Crystal record: TlPI4 (Cmmm)

TlPI4 was derived from TlSbI4 (Cmmm; itself a randomly generated crystal) by replacing Sb by P.

We optimised the atoms and lattice with plane-wave PBEsol in VASP, keeping the symmetry. We then ran r2SCAN (VASP) on the result. For comparison we relaxed it with the machine-learned potential PET-OMAD-S.

Computing times, on virtual CPUs of a shared server
Method | k-points | One run
PBEsol (VASP) | 4×4×6 | 78 s on 1 CPU
r2SCAN (VASP) | 4×4×6 | 3.2 min on 2 CPUs
PET-OMAD-S | n/a | under 1 s on 1 CPU
One run is the wall time to compute the 6-atom cell from scratch, at fixed geometry with those k-points, plus any analysis of its bands, orbitals and charges, which differs between methods.

A machine-learned potential finds that this structure, once disturbed, distorts and gains at least 66 meV per atom. Spin-orbit coupling is left out of the properties listed below, though the crystal holds I and Tl. The formation energy's elemental references include the I2 molecule and orthorhombic P.

Orthorhombic, Cmmm (No. 65), with a = 10.605 Å, b = 10.632 Å, c = 4.102 Å
P 2b (0, 1/2, 0)
I 4g (0.2399, 0, 0), 4j (0, 0.3222, 1/2)
Tl 2d (0, 0, 1/2)

Tl has 6 I at 3.27 to 3.43 Å; P has 6 I at 2.76 to 2.79 Å.

Property | PBEsol | PET-OMAD-S | r2SCAN
Band gap (eV) | 0.09 | n/a | 0.27
Formation energy (eV/atom) | −0.344 | −0.301 | n/a
Volume per atom (Å³) | 38.54 | 38.87 | n/a
Highest TO phonon at Γ (cm⁻¹) | 256 | 257 | n/a

At 0 K, PBEsol finds it unstable, with imaginary vibration at the zone centre (down to 97i cm⁻¹).